Relaxed point defects in Ru4ZnSi3 (Im-3m)

Each is one defect in a periodic cell, named by the atoms that it adds and removes. Nearby atoms may have rearranged, and its site needn't be the most stable one. Unless it was free, the lattice is the bulk crystal's, which may come from another functional.

One interstitial H atom (HRu16Si12Zn4), relaxed in r2SCAN with the lattice free:
33
Lattice="-5.8935 -0.0269 5.8696 0.0031 5.8516 5.8459 -5.8806 5.8624 -0.014" pbc="T T T"
Ru -1.418 1.395 1.536
Ru -4.499 4.305 1.465
Zn -2.937 2.883 2.906
Si -5.867 5.826 2.882
Si -5.877 8.749 2.894
Ru -7.283 4.333 4.29
Ru -1.374 4.334 4.295
Ru -4.496 7.332 4.33
Ru -4.512 1.474 4.359
Ru -4.267 4.42 4.379
Ru -7.446 7.262 4.427
H -5.802 4.292 5.08
Si -8.825 5.8 5.833
Si -2.926 5.822 5.842
Si -8.832 8.727 5.83
Si -5.897 8.742 5.822
Si -2.97 8.737 5.823
Zn -5.88 11.661 5.811
Zn -5.891 5.893 5.871
Si -5.924 2.692 5.966
Ru -7.443 4.321 7.222
Ru -7.437 10.202 7.22
Ru -4.507 4.275 7.311
Ru -10.219 7.199 7.276
Ru -4.33 7.23 7.282
Ru -7.302 7.272 7.377
Si -5.885 8.71 8.725
Si -8.799 5.791 8.764
Si -5.876 5.789 8.766
Zn -8.839 8.725 8.756
Si -8.836 11.652 8.76
Ru -10.206 10.237 10.244
Ru -7.443 7.253 10.304
